Relaxed point defects in Zr2TiC2 (C2/m)

Each is one defect in a periodic cell, named by the atoms that it adds and removes. Nearby atoms may have rearranged, and its site needn't be the most stable one. Unless it was free, the lattice is the bulk crystal's, which may come from another functional.

One C vacancy (C23Ti12Zr24), relaxed in r2SCAN:
59
Lattice="-2.7272 7.0524 -5.9418 -5.4543 0 -11.8837 -10.4159 0 0.0141" pbc="T T T"
Ti -10.771 4.708 -15.421
Ti -8.079 4.706 -14.274
C -10.048 4.698 -13.451
C -15.265 2.345 -13.44
Zr -10.212 2.352 -13.365
Zr -15.42 4.618 -13.388
C -12.227 2.348 -12.414
Zr -7.003 2.346 -12.394
Zr -12.21 4.706 -12.403
C -7.005 4.718 -12.435
Zr -9.128 0 -11.353
C -14.316 4.706 -11.354
Zr -9.141 4.696 -11.352
C -14.291 0 -11.29
Zr -14.329 2.355 -11.344
C -9.1 2.355 -11.337
Zr -5.91 0 -10.385
Zr -11.121 2.352 -10.365
Zr -5.899 4.711 -10.396
C -11.287 0 -10.281
C -6.073 2.349 -10.301
C -11.282 4.705 -10.301
Ti -13.232 0 -9.5
Ti -8.044 2.345 -9.479
Ti -13.246 4.732 -9.484
Ti -10.447 0 -8.387
Ti -5.352 2.346 -8.332
Ti -10.548 4.729 -8.331
C -7.321 2.354 -7.509
C -12.538 4.707 -7.499
Zr -7.486 0 -7.427
Zr -12.692 2.435 -7.446
Zr -7.484 4.7 -7.424
C -9.523 0 -6.498
Zr -9.482 2.347 -6.461
C -4.278 2.334 -6.493
C -9.5 4.705 -6.472
Zr -4.276 4.707 -6.452
Zr -4.342 0 -6.412
Zr -11.561 0 -5.361
C -6.351 0 -5.397
C -11.589 2.346 -5.412
Zr -6.414 2.356 -5.411
Zr -11.602 4.698 -5.402
C -6.373 4.698 -5.395
Zr -3.172 2.341 -4.454
Zr -8.389 0 -4.445
C -3.347 0 -4.366
C -8.554 2.347 -4.359
Zr -8.393 4.7 -4.424
C -3.346 4.703 -4.359
Ti -5.322 0 -3.519
Ti -10.519 2.32 -3.542
Ti -2.633 0 -2.389
Ti -7.821 2.323 -2.389
C -4.591 0 -1.564
Zr -9.968 0 -1.471
Zr -6.742 0 -0.507
C -1.565 0 -0.536
